Relaxed structures: Mo0.25W0.75Se2 on WTe2

In the stack, the two sheets are strained by up to about 3% to share a cell.

The stack (Mo4Se32Te26W25), relaxed in r2SCAN+rVV10:
87
Lattice="12.9994 0 0 6.4997 11.2578 0 0 0 24.6502" pbc="T T F"
Te 7.5 0.288 7.023
Te 4 1.154 7.023
Te 13.499 2.021 7.022
Te 10 2.887 7.022
Te 6.5 3.753 7.023
Te 3 4.619 7.023
Te 12.5 5.485 7.023
Te 9 6.351 7.023
Te 5.5 7.217 7.023
Te 14.999 8.083 7.023
Te 11.5 8.949 7.023
Te 8 9.815 7.023
Te 17.499 10.681 7.023
W 9.498 0.867 8.798
W 6 1.732 8.799
W 2.502 2.598 8.798
W 12 3.466 8.798
W 8.499 4.331 8.798
W 5.001 5.196 8.798
W 14.501 6.063 8.799
W 10.999 6.929 8.799
W 7.499 7.792 8.798
W 16.998 8.659 8.799
W 13.499 9.526 8.8
W 10 10.39 8.799
W 6.499 11.257 8.797
Te 7.497 0.291 10.578
Te 4.002 1.15 10.575
Te 13.502 2.021 10.568
Te 9.999 2.892 10.573
Te 6.5 3.754 10.579
Te 3.005 4.618 10.576
Te 12.503 5.488 10.575
Te 8.999 6.351 10.578
Te 5.498 7.215 10.578
Te 15 8.084 10.579
Te 11.5 8.947 10.579
Te 7.997 9.809 10.573
Te 17.494 10.682 10.572
Se 6.81 2.044 14.294
Se 10.06 2.041 14.305
Se 13.307 2.046 14.309
Se 3.557 2.05 14.303
Se 5.183 4.862 14.294
Se 8.435 4.859 14.295
Se 11.68 4.858 14.3
Se 14.93 4.862 14.299
Se 6.813 7.677 14.299
Se 10.06 7.676 14.294
Se 13.307 7.675 14.297
Se 16.56 7.674 14.295
Se 8.437 10.495 14.303
Se 11.686 10.493 14.295
Se 14.936 10.487 14.296
Se 18.19 10.489 14.304
Mo 0.311 0.17 15.991
W 3.561 0.166 15.987
Mo 6.81 0.17 15.984
W 10.06 0.162 15.988
W 1.929 2.988 15.989
W 5.19 2.988 15.984
W 8.429 2.986 15.985
W 11.688 2.986 15.989
Mo 3.559 5.799 15.984
W 6.81 5.793 15.983
Mo 10.058 5.799 15.985
W 13.307 5.794 15.986
W 5.181 8.614 15.985
W 8.441 8.616 15.985
W 11.679 8.616 15.984
W 14.94 8.615 15.984
Se 3.56 2.047 17.669
Se 6.809 2.045 17.671
Se 10.058 2.046 17.67
Se 13.309 2.046 17.674
Se 5.184 4.861 17.67
Se 8.435 4.861 17.671
Se 11.683 4.861 17.672
Se 14.935 4.862 17.672
Se 6.81 7.675 17.668
Se 10.06 7.674 17.671
Se 13.309 7.675 17.668
Se 16.559 7.674 17.671
Se 8.435 10.49 17.673
Se 11.686 10.49 17.671
Se 14.933 10.489 17.671
Se 18.185 10.49 17.673
